Relaxed structures from a DFT study of interstitial O at the metastable form of the coincidence interface of Si-terminated NiSi2(111) with N-terminated TiN(111)

They can include metastable forms and reference structures, such as a clean host or a free molecule. Learned potentials proposed many of the starting structures, and made any amorphous part.

A slab (N48Ni36OSi72Ti36), relaxed in r2SCAN with the first 45 atoms held:
193
Lattice="9.52 3.2978 0 -7.616 6.5957 0 0 0 37.06" pbc="T T F"
Ti 0.23 1.734 12.432
Ti 2.212 3.739 12.417
Ti -0.53 4.455 12.404
Ti -3.425 4.989 12.533
Ti -6.394 5.539 12.548
Ti -2.58 2.3 12.554
Ti 7.956 2.834 12.62
Ti 5.018 3.283 12.619
Ti 4.136 5.991 12.556
Ti 1.374 6.605 12.563
Ti -1.523 7.114 12.591
Ti -4.482 7.619 12.559
N 1.815 2.122 13.595
N -0.968 2.896 13.588
N 1.079 4.915 13.586
N 6.617 3.94 13.657
N -1.768 5.422 13.721
N 0.097 7.712 13.653
N -2.883 8.163 13.653
N 0.018 0.171 13.757
N -3.869 3.402 13.806
N 3.673 4.339 13.753
N -4.79 5.954 13.805
N 2.978 7.175 13.816
Si -5.063 4.414 14.689
Si 0.92 1.249 14.901
Si -1.271 4.122 14.89
Si 2.285 4.577 14.89
Si 6.45 4.294 15.331
Si 0.495 7.688 15.328
Si -3.096 7.839 15.33
Ni -3.22 3.271 15.869
Ni -4.995 6.576 15.873
Ni 2.54 6.683 15.871
Ni 0.652 3.313 16.087
Ni 8.339 3.252 16.106
Ni 4.474 3.402 16.109
Ni -1.339 6.583 16.13
Si -1.232 2.18 16.622
Si 2.574 2.246 16.631
Si 0.606 5.511 16.635
Si 6.363 2.216 16.683
Si -3.17 5.428 16.709
Si 4.391 5.565 16.71
Si 2.633 8.836 16.715
N 0.004 0.007 6.516
N 4.776 1.659 6.526
N 1.918 2.204 6.501
N -0.951 2.757 6.5
N -3.806 3.308 6.519
N 6.666 3.854 6.528
N 3.822 4.407 6.515
N 0.964 4.966 6.5
N -1.897 5.514 6.512
N -4.75 6.053 6.518
N 2.866 7.162 6.52
N 0.007 7.715 6.526
Ti 1.592 0.561 7.322
Ti -1.262 1.108 7.331
Ti 3.501 2.761 7.33
Ti 0.643 3.31 7.297
Ti -2.212 3.861 7.318
Ti -5.069 4.409 7.335
Ti 5.408 4.957 7.342
Ti 2.549 5.506 7.322
Ti -0.311 6.06 7.326
Ti -3.167 6.612 7.337
Ti 1.592 8.252 7.342
Ti 6.355 2.21 7.362
N 0.315 1.654 8.839
N 2.24 3.852 8.838
N -0.625 4.42 8.835
N -2.549 2.211 8.867
N 7.933 2.769 8.886
N 5.084 3.298 8.885
N -3.481 4.961 8.879
N -6.343 5.509 8.883
N 4.133 6.053 8.883
N 1.288 6.622 8.866
N -1.567 7.162 8.881
N -4.426 7.69 8.865
Ti 0.003 0.01 10.014
Ti 1.914 2.192 9.978
Ti -0.959 2.765 9.973
Ti -3.813 3.312 10.035
Ti 3.82 4.407 10.013
Ti 0.976 4.97 9.973
Ti -1.896 5.514 9.998
Ti -4.752 6.046 10.036
Ti 2.873 7.166 10.043
Ti 6.653 3.863 10.066
Ti 0.024 7.722 10.061
Ti -2.845 8.24 10.06
N 1.58 0.55 11.249
N 0.642 3.308 11.178
N -2.215 3.877 11.239
N 2.562 5.499 11.249
N 6.355 2.213 11.345
N 3.509 2.708 11.267
N -5.07 4.408 11.297
N 8.212 4.427 11.269
N 5.385 4.946 11.3
N -0.27 6.092 11.258
N -3.146 6.6 11.29
N 1.591 8.277 11.3
Si -3.193 3.299 18.178
Si -5.03 6.577 18.18
Si 2.564 6.651 18.179
Si 0.655 3.313 18.302
Si 8.321 3.321 18.313
Si 4.425 3.362 18.316
Si -1.275 6.566 18.331
Ni -1.292 2.229 19.032
Ni 2.566 2.16 19.028
Ni 6.36 2.224 19.014
Ni 0.686 5.545 19.029
Ni -3.176 5.467 19.084
Ni 4.433 5.556 19.084
Ni 2.595 8.812 19.084
Si 0.64 1.123 19.797
Si -1.234 4.418 19.795
Si 2.55 4.392 19.778
Si 6.342 4.426 19.802
Si -3.15 7.687 19.802
Si 0.661 7.729 19.801
Si -5.064 4.42 19.863
Si -1.266 2.218 21.363
Si 2.57 2.18 21.356
Si 6.362 2.226 21.357
Si -3.161 5.494 21.388
Si 0.67 5.53 21.353
Si 4.451 5.534 21.388
Si 2.566 8.81 21.388
Ni 0.64 1.117 22.136
Ni -1.219 4.425 22.126
Ni 2.556 4.376 22.094
Ni 6.351 4.422 22.145
Ni -3.132 7.693 22.139
Ni 0.638 7.731 22.14
Ni -5.068 4.428 22.202
Si -3.139 3.333 22.908
Si 0.657 3.306 22.925
Si 4.458 3.296 22.912
Si 8.256 3.327 22.929
Si -5.055 6.639 22.942
Si 2.536 6.586 22.873
Si -1.241 6.609 22.95
Si 2.554 4.377 24.441
Si 0.645 1.113 24.493
Si -5.073 4.446 24.508
Si -1.236 4.422 24.477
Si 6.362 4.429 24.486
Si -3.126 7.708 24.494
Si 0.629 7.729 24.483
Ni 2.512 6.561 25.143
Ni 0.666 3.294 25.247
Ni 4.463 3.304 25.22
Ni -3.142 3.359 25.195
Ni 8.252 3.337 25.253
Ni -1.234 6.599 25.283
Ni -5.043 6.669 25.259
Si 4.456 5.534 25.923
Si 2.558 8.785 25.914
Si -1.292 2.227 26.056
Si 6.375 2.226 26.08
Si 0.647 5.488 26.088
Si -3.175 5.551 26.108
Si 2.589 2.238 26.157
Si 0.599 3.231 27.532
Si 2.472 6.549 27.527
Si -3.199 3.425 27.579
Si 4.494 3.377 27.593
Si -1.226 6.616 27.68
Si -5.132 6.756 27.719
Si 8.322 3.37 27.76
Ni 4.441 5.615 28.113
Ni 2.592 8.666 28.091
Ni -1.411 2.33 28.314
Ni 6.372 2.244 28.357
Ni 0.628 5.448 28.408
Ni -3.224 5.614 28.411
Ni 2.614 2.435 28.469
Ni 0.605 1.082 28.859
Si -1.378 4.482 29.143
Si 6.247 4.482 29.162
Si 0.697 7.741 29.196
Si -3.074 7.752 29.205
Si -5.073 4.418 29.343
Si 2.65 4.628 29.276
Si 0.574 3.127 29.999
O 3.531 1.834 30.223
Si 2.496 9.084 30.326
Si 4.492 5.552 30.541

A slab (N48Ni36OSi72Ti36), relaxed in r2SCAN with the first 45 atoms held:
193
Lattice="9.52 3.2978 0 -7.616 6.5957 0 0 0 37.06" pbc="T T F"
Ti 0.23 1.734 12.432
Ti 2.212 3.739 12.417
Ti -0.53 4.455 12.404
Ti -3.425 4.989 12.533
Ti -6.394 5.539 12.548
Ti -2.58 2.3 12.554
Ti 7.956 2.834 12.62
Ti 5.018 3.283 12.619
Ti 4.136 5.991 12.556
Ti 1.374 6.605 12.563
Ti -1.523 7.114 12.591
Ti -4.482 7.619 12.559
N 1.815 2.122 13.595
N -0.968 2.896 13.588
N 1.079 4.915 13.586
N 6.617 3.94 13.657
N -1.768 5.422 13.721
N 0.097 7.712 13.653
N -2.883 8.163 13.653
N 0.018 0.171 13.757
N -3.869 3.402 13.806
N 3.673 4.339 13.753
N -4.79 5.954 13.805
N 2.978 7.175 13.816
Si -5.063 4.414 14.689
Si 0.92 1.249 14.901
Si -1.271 4.122 14.89
Si 2.285 4.577 14.89
Si 6.45 4.294 15.331
Si 0.495 7.688 15.328
Si -3.096 7.839 15.33
Ni -3.22 3.271 15.869
Ni -4.995 6.576 15.873
Ni 2.54 6.683 15.871
Ni 0.652 3.313 16.087
Ni 8.339 3.252 16.106
Ni 4.474 3.402 16.109
Ni -1.339 6.583 16.13
Si -1.232 2.18 16.622
Si 2.574 2.246 16.631
Si 0.606 5.511 16.635
Si 6.363 2.216 16.683
Si -3.17 5.428 16.709
Si 4.391 5.565 16.71
Si 2.633 8.836 16.715
O 7.378 4.092 5.397
N 6.567 3.82 6.339
N 4.777 1.661 6.548
N 1.92 2.204 6.512
N -0.949 2.802 6.509
N 3.823 4.405 6.536
N 0.961 4.969 6.501
N -1.898 5.511 6.516
N -4.749 6.047 6.518
N -7.579 6.566 6.525
N 5.705 6.565 6.537
N 2.864 7.162 6.525
N -0.024 7.743 6.545
Ti -1.244 1.112 7.245
Ti 1.602 0.56 7.34
Ti 0.65 3.315 7.316
Ti -2.211 3.865 7.343
Ti -5.075 4.409 7.34
Ti 2.541 5.506 7.333
Ti -0.315 6.055 7.329
Ti -3.174 6.606 7.345
Ti 3.493 2.757 7.355
Ti 5.363 4.99 7.419
Ti 1.596 8.249 7.367
Ti -1.275 8.749 7.447
N 0.309 1.652 8.819
N 2.238 3.853 8.841
N -0.627 4.427 8.831
N 6.973 5.5 8.848
N 7.929 2.776 8.867
N 5.095 3.303 8.876
N -3.483 4.962 8.879
N -6.34 5.501 8.88
N 4.139 6.051 8.875
N 1.288 6.618 8.867
N -1.564 7.166 8.873
N -4.427 7.687 8.866
Ti -0.003 0.009 10.006
Ti 1.91 2.191 9.978
Ti -0.964 2.76 9.964
Ti -3.812 3.311 10.044
Ti 3.816 4.401 10.039
Ti 0.974 4.97 9.979
Ti -1.896 5.516 10.003
Ti -4.752 6.046 10.04
Ti 2.875 7.162 10.045
Ti 6.655 3.865 10.065
Ti 0.027 7.724 10.073
Ti -2.85 8.239 10.083
N 1.577 0.549 11.247
N 0.638 3.305 11.176
N -2.213 3.878 11.239
N 6.356 2.214 11.347
N 3.506 2.706 11.271
N -5.07 4.408 11.3
N 8.213 4.427 11.266
N 5.387 4.945 11.302
N 2.56 5.5 11.253
N -0.269 6.094 11.261
N -3.148 6.597 11.293
N 1.595 8.278 11.3
Si -3.192 3.298 18.177
Si -5.031 6.576 18.179
Si 2.565 6.649 18.179
Si 0.656 3.312 18.301
Si 8.323 3.319 18.313
Si 4.428 3.359 18.316
Si -1.275 6.564 18.33
Ni -1.289 2.229 19.032
Ni 2.568 2.159 19.029
Ni 6.362 2.221 19.013
Ni 0.687 5.543 19.03
Ni -3.179 5.467 19.08
Ni 4.436 5.553 19.083
Ni 2.596 8.81 19.088
Si 0.641 1.122 19.798
Si -1.237 4.418 19.792
Si 2.551 4.391 19.778
Si 6.345 4.424 19.801
Si -3.147 7.685 19.804
Si 0.661 7.726 19.805
Si -5.063 4.416 19.864
Si -1.263 2.221 21.363
Si 2.571 2.178 21.357
Si 6.362 2.224 21.357
Si -3.167 5.495 21.384
Si 0.668 5.528 21.354
Si 4.454 5.53 21.387
Si 2.566 8.806 21.393
Ni 0.641 1.115 22.139
Ni -1.23 4.432 22.12
Ni 2.557 4.374 22.095
Ni 6.357 4.421 22.14
Ni -3.131 7.692 22.14
Ni 0.635 7.727 22.146
Ni -5.067 4.42 22.205
Si -3.138 3.329 22.913
Si 0.647 3.311 22.905
Si 4.463 3.297 22.909
Si 8.258 3.323 22.933
Si -5.053 6.632 22.938
Si 2.535 6.584 22.875
Si -1.244 6.61 22.964
Si 2.553 4.372 24.439
Si 0.65 1.11 24.496
Si -5.071 4.433 24.513
Si -1.248 4.43 24.473
Si 6.371 4.421 24.484
Si -3.127 7.705 24.495
Si 0.629 7.722 24.492
Ni 2.51 6.555 25.145
Ni -3.137 3.347 25.207
Ni 0.643 3.304 25.214
Ni 4.473 3.304 25.213
Ni 8.26 3.329 25.262
Ni -1.24 6.604 25.31
Ni -5.039 6.653 25.254
Si 4.452 5.527 25.923
Si 2.563 8.776 25.921
Si -1.283 2.216 26.057
Si 2.578 2.236 26.082
Si 6.379 2.227 26.09
Si -3.172 5.541 26.117
Si 0.643 5.49 26.096
Si 0.601 3.242 27.499
Si 2.481 6.532 27.531
Si -3.182 3.392 27.586
Si 4.503 3.365 27.597
Si -1.25 6.619 27.72
Si -5.112 6.747 27.741
Si 8.352 3.353 27.773
Ni 4.444 5.599 28.115
Ni 2.618 8.65 28.1
Ni -1.375 2.303 28.321
Ni 6.397 2.247 28.365
Ni 2.625 2.401 28.363
Ni 0.644 5.434 28.423
Ni -3.216 5.569 28.416
Ni 0.649 1.063 28.903
Si -1.351 4.453 29.137
Si -3.154 7.794 29.091
Si 6.261 4.497 29.156
Si 0.72 7.726 29.188
Si -5.065 4.398 29.326
Si 2.692 4.562 29.286
Si 0.676 3.125 29.96
Si 2.485 9.068 30.338
Si 4.506 5.552 30.546

A slab (N48Ni36OSi72Ti36), relaxed in r2SCAN with the first 45 atoms held:
193
Lattice="9.52 3.2978 0 -7.616 6.5957 0 0 0 37.06" pbc="T T F"
Ti 0.23 1.734 12.432
Ti 2.212 3.739 12.417
Ti -0.53 4.455 12.404
Ti -3.425 4.989 12.533
Ti -6.394 5.539 12.548
Ti -2.58 2.3 12.554
Ti 7.956 2.834 12.62
Ti 5.018 3.283 12.619
Ti 4.136 5.991 12.556
Ti 1.374 6.605 12.563
Ti -1.523 7.114 12.591
Ti -4.482 7.619 12.559
N 1.815 2.122 13.595
N -0.968 2.896 13.588
N 1.079 4.915 13.586
N 6.617 3.94 13.657
N -1.768 5.422 13.721
N 0.097 7.712 13.653
N -2.883 8.163 13.653
N 0.018 0.171 13.757
N -3.869 3.402 13.806
N 3.673 4.339 13.753
N -4.79 5.954 13.805
N 2.978 7.175 13.816
Si -5.063 4.414 14.689
Si 0.92 1.249 14.901
Si -1.271 4.122 14.89
Si 2.285 4.577 14.89
Si 6.45 4.294 15.331
Si 0.495 7.688 15.328
Si -3.096 7.839 15.33
Ni -3.22 3.271 15.869
Ni -4.995 6.576 15.873
Ni 2.54 6.683 15.871
Ni 0.652 3.313 16.087
Ni 8.339 3.252 16.106
Ni 4.474 3.402 16.109
Ni -1.339 6.583 16.13
Si -1.232 2.18 16.622
Si 2.574 2.246 16.631
Si 0.606 5.511 16.635
Si 6.363 2.216 16.683
Si -3.17 5.428 16.709
Si 4.391 5.565 16.71
Si 2.633 8.836 16.715
N 0.004 0.007 6.516
N 4.776 1.659 6.526
N 1.918 2.204 6.501
N -0.951 2.757 6.5
N -3.806 3.308 6.519
N 6.666 3.854 6.528
N 3.822 4.407 6.515
N 0.964 4.966 6.5
N -1.897 5.514 6.512
N -4.75 6.053 6.518
N 2.866 7.162 6.52
N 0.007 7.715 6.526
Ti 1.592 0.561 7.322
Ti -1.262 1.108 7.33
Ti 3.501 2.761 7.33
Ti 0.643 3.31 7.297
Ti -2.212 3.861 7.318
Ti -5.069 4.409 7.335
Ti 5.408 4.957 7.342
Ti 2.549 5.506 7.322
Ti -0.311 6.06 7.326
Ti -3.167 6.612 7.337
Ti 1.592 8.252 7.342
Ti 6.355 2.21 7.362
N 0.315 1.654 8.839
N 2.24 3.852 8.838
N -0.625 4.42 8.835
N -2.549 2.211 8.867
N 7.933 2.769 8.886
N 5.084 3.298 8.885
N -3.481 4.96 8.879
N -6.343 5.509 8.883
N 4.133 6.053 8.883
N 1.288 6.622 8.866
N -1.567 7.162 8.881
N -4.426 7.69 8.865
Ti 0.003 0.01 10.014
Ti 1.913 2.192 9.978
Ti -0.959 2.765 9.973
Ti -3.813 3.313 10.035
Ti 3.819 4.407 10.012
Ti 0.976 4.97 9.973
Ti -1.896 5.514 9.998
Ti -4.752 6.046 10.036
Ti 2.873 7.166 10.043
Ti 6.653 3.863 10.066
Ti 0.024 7.722 10.061
Ti -2.845 8.24 10.06
N 1.581 0.55 11.249
N 0.642 3.308 11.178
N -2.216 3.877 11.238
N 2.562 5.499 11.249
N 6.355 2.213 11.345
N 3.509 2.708 11.267
N -5.07 4.408 11.297
N 8.212 4.426 11.269
N 5.385 4.945 11.3
N -0.27 6.092 11.258
N -3.146 6.6 11.29
N 1.592 8.277 11.3
Si -3.191 3.301 18.178
Si -5.036 6.579 18.181
Si 2.562 6.646 18.181
Si 0.656 3.31 18.301
Si 8.319 3.32 18.314
Si 4.429 3.36 18.316
Si -1.279 6.565 18.331
Ni -1.289 2.23 19.034
Ni 2.569 2.162 19.032
Ni 6.362 2.222 19.021
Ni 0.682 5.538 19.031
Ni -3.184 5.471 19.079
Ni 4.44 5.554 19.076
Ni 2.588 8.808 19.081
Si 0.642 1.121 19.792
Si -1.243 4.419 19.791
Si 2.554 4.395 19.773
Si 6.347 4.425 19.802
Si -3.149 7.686 19.812
Si 0.659 7.719 19.806
Si -5.069 4.417 19.854
Si -1.258 2.221 21.367
Si 2.566 2.186 21.364
Si 6.36 2.217 21.369
Si -3.177 5.498 21.385
Si 0.661 5.512 21.359
Si 4.459 5.533 21.381
Si 2.552 8.801 21.387
Ni 0.643 1.111 22.125
Ni -1.248 4.429 22.119
Ni 2.569 4.389 22.083
Ni 6.364 4.421 22.14
Ni 0.631 7.701 22.145
Ni -5.083 4.423 22.182
Ni -3.139 7.692 22.15
Si -3.158 3.331 22.902
Si 0.655 3.318 22.888
Si 4.463 3.302 22.91
Si 8.264 3.305 22.913
Si -5.06 6.626 22.944
Si 2.536 6.584 22.898
Si -1.254 6.601 22.98
Si 0.655 1.128 24.503
Si -5.092 4.437 24.493
Si -1.249 4.421 24.497
Si 2.548 4.381 24.456
Si 6.389 4.429 24.49
Si -3.151 7.715 24.513
Si 0.623 7.675 24.507
Ni 0.658 3.322 25.147
Ni 4.48 3.311 25.192
Ni 8.272 3.287 25.212
Ni -3.189 3.352 25.179
Ni 2.518 6.57 25.171
Ni -5.047 6.645 25.253
Ni -1.261 6.594 25.318
Si 2.567 8.779 25.949
Si -1.236 2.246 25.965
Si 4.434 5.515 25.978
Si 6.384 2.224 26.057
Si 2.514 2.268 26.115
Si -3.194 5.531 26.116
Si 0.644 5.42 26.17
Si 4.517 3.338 27.531
Si -3.215 3.367 27.544
Si 2.473 6.547 27.553
Si 8.385 3.333 27.67
Si -1.302 6.624 27.705
Si -5.126 6.739 27.728
Ni 2.627 8.684 28.141
Ni -1.426 2.231 28.157
Ni 4.402 5.549 28.218
Ni 6.409 2.274 28.336
Ni 2.709 2.303 28.377
Ni -3.254 5.526 28.423
Ni 0.51 5.564 28.476
Si 0.747 3.27 28.942
Ni 0.563 1.034 29.121
Si -3.11 7.757 29.081
Si -1.468 4.369 29.21
Si 6.357 4.451 29.226
Si 0.685 7.805 29.179
Si 4.434 7.655 29.339
Si 3.058 4.207 29.588
O 1.433 4.513 29.995
Si 2.429 8.979 30.421
Si -1.065 2.163 30.463
Si 4.707 5.511 30.649

A slab (N48Ni36OSi72Ti36), relaxed in r2SCAN with the first 45 atoms held:
193
Lattice="9.52 3.2978 0 -7.616 6.5957 0 0 0 37.06" pbc="T T F"
Ti 0.23 1.734 12.432
Ti 2.212 3.739 12.417
Ti -0.53 4.455 12.404
Ti -3.425 4.989 12.533
Ti -6.394 5.539 12.548
Ti -2.58 2.3 12.554
Ti 7.956 2.834 12.62
Ti 5.018 3.283 12.619
Ti 4.136 5.991 12.556
Ti 1.374 6.605 12.563
Ti -1.523 7.114 12.591
Ti -4.482 7.619 12.559
N 1.815 2.122 13.595
N -0.968 2.896 13.588
N 1.079 4.915 13.586
N 6.617 3.94 13.657
N -1.768 5.422 13.721
N 0.097 7.712 13.653
N -2.883 8.163 13.653
N 0.018 0.171 13.757
N -3.869 3.402 13.806
N 3.673 4.339 13.753
N -4.79 5.954 13.805
N 2.978 7.175 13.816
Si -5.063 4.414 14.689
Si 0.92 1.249 14.901
Si -1.271 4.122 14.89
Si 2.285 4.577 14.89
Si 6.45 4.294 15.331
Si 0.495 7.688 15.328
Si -3.096 7.839 15.33
Ni -3.22 3.271 15.869
Ni -4.995 6.576 15.873
Ni 2.54 6.683 15.871
Ni 0.652 3.313 16.087
Ni 8.339 3.252 16.106
Ni 4.474 3.402 16.109
Ni -1.339 6.583 16.13
Si -1.232 2.18 16.622
Si 2.574 2.246 16.631
Si 0.606 5.511 16.635
Si 6.363 2.216 16.683
Si -3.17 5.428 16.709
Si 4.391 5.565 16.71
Si 2.633 8.836 16.715
N 1.873 9.869 4.254
N 1.843 9.862 5.346
N 4.807 1.667 6.523
N 1.897 2.138 6.536
N -0.963 2.683 6.536
N -3.823 3.317 6.498
N 3.809 4.408 6.478
N 0.943 4.954 6.497
N -1.88 5.513 6.486
N -4.793 6.085 6.549
N 6.716 3.842 6.565
N 2.793 7.226 6.563
O 0.048 7.739 6.608
Ti 3.504 2.769 7.328
Ti 0.633 3.274 7.323
Ti -2.228 3.858 7.316
Ti 5.385 4.968 7.328
Ti 2.54 5.485 7.321
Ti -3.153 6.611 7.337
Ti 6.331 2.237 7.424
Ti -5.08 4.421 7.351
Ti -0.326 6.003 7.351
Ti 1.717 0.597 7.565
Ti -1.364 1.186 7.576
Ti 1.604 8.135 7.622
N 0.311 1.638 8.813
N -2.541 2.204 8.812
N 5.082 3.285 8.838
N 2.239 3.859 8.805
N -0.62 4.435 8.794
N -3.482 4.95 8.842
N 4.139 6.046 8.848
N 1.289 6.631 8.826
N -4.434 7.684 8.816
N 7.948 2.768 8.863
N -6.361 5.51 8.851
N -1.571 7.159 8.853
Ti 1.895 2.209 10.015
Ti -0.931 2.781 10.012
Ti -3.799 3.294 10.025
Ti 3.827 4.403 10.015
Ti 0.984 4.989 9.985
Ti -1.906 5.516 10.012
Ti -0.007 0.018 10.09
Ti 6.649 3.845 10.105
Ti -4.763 6.016 10.063
Ti 2.896 7.173 10.079
Ti 0.004 7.74 10.104
Ti -2.878 8.218 10.059
N 0.649 3.327 11.188
N -2.218 3.879 11.236
N 2.569 5.495 11.248
N 1.585 0.552 11.259
N 3.511 2.714 11.265
N -5.053 4.391 11.311
N 8.203 4.431 11.279
N 5.382 4.947 11.299
N -0.273 6.09 11.261
N -3.148 6.595 11.29
N 1.589 8.27 11.312
N 6.333 2.207 11.355
Si -3.193 3.298 18.177
Si -5.031 6.576 18.179
Si 2.565 6.649 18.179
Si 0.656 3.311 18.301
Si 8.323 3.319 18.314
Si 4.428 3.359 18.317
Si -1.275 6.564 18.33
Ni -1.29 2.229 19.032
Ni 2.567 2.158 19.029
Ni 6.362 2.221 19.014
Ni 0.687 5.543 19.03
Ni -3.179 5.466 19.079
Ni 4.435 5.553 19.083
Ni 2.596 8.809 19.089
Si 0.64 1.121 19.797
Si -1.237 4.418 19.792
Si 2.551 4.39 19.778
Si 6.345 4.423 19.801
Si -3.147 7.684 19.804
Si 0.661 7.725 19.805
Si -5.063 4.416 19.865
Si -1.263 2.22 21.363
Si 2.57 2.177 21.357
Si 6.362 2.223 21.357
Si -3.167 5.494 21.384
Si 0.668 5.527 21.354
Si 4.453 5.529 21.387
Si 2.566 8.805 21.394
Ni 0.641 1.115 22.139
Ni -1.23 4.431 22.12
Ni 2.557 4.373 22.096
Ni 6.356 4.42 22.141
Ni -3.131 7.691 22.14
Ni 0.635 7.726 22.147
Ni -5.068 4.42 22.206
Si -3.138 3.329 22.913
Si 0.647 3.31 22.905
Si 4.463 3.296 22.91
Si 8.257 3.322 22.933
Si -5.054 6.631 22.939
Si 2.534 6.583 22.875
Si -1.244 6.609 22.965
Si 2.552 4.371 24.439
Si 0.649 1.109 24.496
Si -5.071 4.433 24.513
Si -1.249 4.429 24.473
Si 6.37 4.421 24.485
Si -3.128 7.705 24.496
Si 0.629 7.722 24.492
Ni 2.509 6.555 25.145
Ni -3.138 3.346 25.208
Ni 0.642 3.304 25.214
Ni 4.473 3.303 25.214
Ni 8.259 3.328 25.263
Ni -1.241 6.603 25.31
Ni -5.04 6.652 25.254
Si 4.451 5.526 25.923
Si 2.562 8.775 25.92
Si -1.284 2.215 26.057
Si 2.577 2.235 26.083
Si 6.378 2.226 26.091
Si -3.173 5.54 26.118
Si 0.642 5.49 26.097
Si 0.6 3.241 27.499
Si 2.48 6.532 27.532
Si -3.183 3.392 27.587
Si 4.502 3.364 27.598
Si -1.251 6.618 27.721
Si -5.113 6.747 27.742
Si 8.351 3.353 27.773
Ni 4.443 5.599 28.115
Ni 2.617 8.649 28.1
Ni -1.376 2.302 28.322
Ni 6.397 2.247 28.366
Ni 2.625 2.4 28.364
Ni 0.643 5.433 28.423
Ni -3.217 5.568 28.417
Ni 0.648 1.062 28.903
Si -1.352 4.452 29.137
Si -3.155 7.793 29.092
Si 6.26 4.497 29.156
Si 0.72 7.725 29.189
Si -5.065 4.397 29.326
Si 2.691 4.561 29.286
Si 0.675 3.125 29.96
Si 2.485 9.068 30.338
Si 4.505 5.552 30.546
